Relaxed surfaces of TlNi2P2 (I4/mmm)

Miller indices refer to the conventional cell with roughly a = 3.8 Å, c = 12.2 Å. A slab's termination, or an adsorbate's site, needn't be the most stable one. Unless it was free, the lattice is the bulk crystal's, which may come from another functional.

A (001) slab with H added as an adsorbate (1 H, 8 Ni, 8 P and 4 Tl atoms), relaxed in RPBE with the first 13 atoms held:
21
Lattice="5.5503 0 0 0 5.5503 0 0 0 27.1158" pbc="T T F"
Tl 0 0 6.431
P 2.775 0 8.045
P 0 2.775 8.045
Ni 1.384 1.384 9.136
Ni 4.166 1.384 9.136
Ni 1.384 4.166 9.136
Ni 4.166 4.166 9.136
P 0 0 10.243
P 2.775 2.775 10.205
Tl 2.775 0 12.308
Tl 0 2.775 12.308
P 0 0 14.41
P 2.775 2.775 14.372
Ni 1.389 1.397 15.523
Ni 4.162 1.397 15.523
Ni 1.389 4.153 15.523
Ni 4.162 4.153 15.523
P 2.775 0 16.57
P 0 2.775 16.638
H 0 2.775 18.096
Tl 2.775 2.775 18.188

A (001) slab with H added as an adsorbate (1 H, 8 Ni, 8 P and 4 Tl atoms), relaxed in RPBE with the first 13 atoms held:
21
Lattice="5.5503 0 0 0 5.5503 0 0 0 27.1158" pbc="T T F"
Tl 0 0 6.431
P 2.775 0 8.045
P 0 2.775 8.045
Ni 1.384 1.384 9.136
Ni 4.166 1.384 9.136
Ni 1.384 4.166 9.136
Ni 4.166 4.166 9.136
P 0 0 10.243
P 2.775 2.775 10.205
Tl 2.775 0 12.308
Tl 0 2.775 12.308
P 0 0 14.41
P 2.775 2.775 14.372
Ni 4.162 1.385 15.443
Ni 1.387 1.407 15.466
Ni 1.355 4.129 15.547
Ni 4.136 4.152 15.519
P 5.517 2.721 16.586
P 2.778 0.005 16.668
H 1.549 4.756 17.164
Tl 2.867 2.576 18.274

A (001) slab with S added as an adsorbate (8 Ni, 8 P, 1 S and 4 Tl atoms), relaxed in RPBE with the first 13 atoms held:
21
Lattice="5.5503 0 0 0 5.5503 0 0 0 27.1158" pbc="T T F"
Tl 0 0 6.431
P 2.775 0 8.045
P 0 2.775 8.045
Ni 1.384 1.384 9.136
Ni 4.166 1.384 9.136
Ni 1.384 4.166 9.136
Ni 4.166 4.166 9.136
P 0 0 10.243
P 2.775 2.775 10.205
Tl 2.775 0 12.308
Tl 0 2.775 12.308
P 0 0 14.41
P 2.775 2.775 14.372
Ni 1.376 1.407 15.496
Ni 4.174 1.407 15.496
Ni 1.364 4.13 15.511
Ni 4.187 4.13 15.511
P 2.775 5.541 16.471
P 0 2.757 16.69
S 0 2.692 18.752
Tl 2.775 1.151 19.244

A (001) slab with S added as an adsorbate (8 Ni, 8 P, 1 S and 4 Tl atoms), relaxed in RPBE with the first 13 atoms held:
21
Lattice="5.5503 0 0 0 5.5503 0 0 0 27.1158" pbc="T T F"
Tl 0 0 6.431
P 2.775 0 8.045
P 0 2.775 8.045
Ni 1.384 1.384 9.136
Ni 4.166 1.384 9.136
Ni 1.384 4.166 9.136
Ni 4.166 4.166 9.136
P 0 0 10.243
P 2.775 2.775 10.205
Tl 2.775 0 12.308
Tl 0 2.775 12.308
P 0 0 14.41
P 2.775 2.775 14.372
Ni 1.387 1.397 15.502
Ni 4.163 1.397 15.502
Ni 1.387 4.154 15.502
Ni 4.163 4.154 15.502
P 2.775 0 16.541
P 0 2.775 16.633
S 0 2.775 18.726
Tl 2.775 2.775 19.801

A (001) slab (8 Ni, 8 P and 4 Tl atoms), relaxed in RPBE with the first 13 atoms held:
20
Lattice="5.5503 0 0 0 5.5503 0 0 0 27.1158" pbc="T T F"
Tl 0 0 6.431
P 2.775 0 8.045
P 0 2.775 8.045
Ni 1.384 1.384 9.136
Ni 4.166 1.384 9.136
Ni 1.384 4.166 9.136
Ni 4.166 4.166 9.136
P 0 0 10.243
P 2.775 2.775 10.205
Tl 2.775 0 12.308
Tl 0 2.775 12.308
P 0 0 14.41
P 2.775 2.775 14.372
Ni 1.391 1.391 15.487
Ni 4.159 1.391 15.487
Ni 1.391 4.159 15.487
Ni 4.159 4.159 15.487
P 2.775 0 16.588
P 0 2.775 16.588
Tl 2.775 2.781 18.196
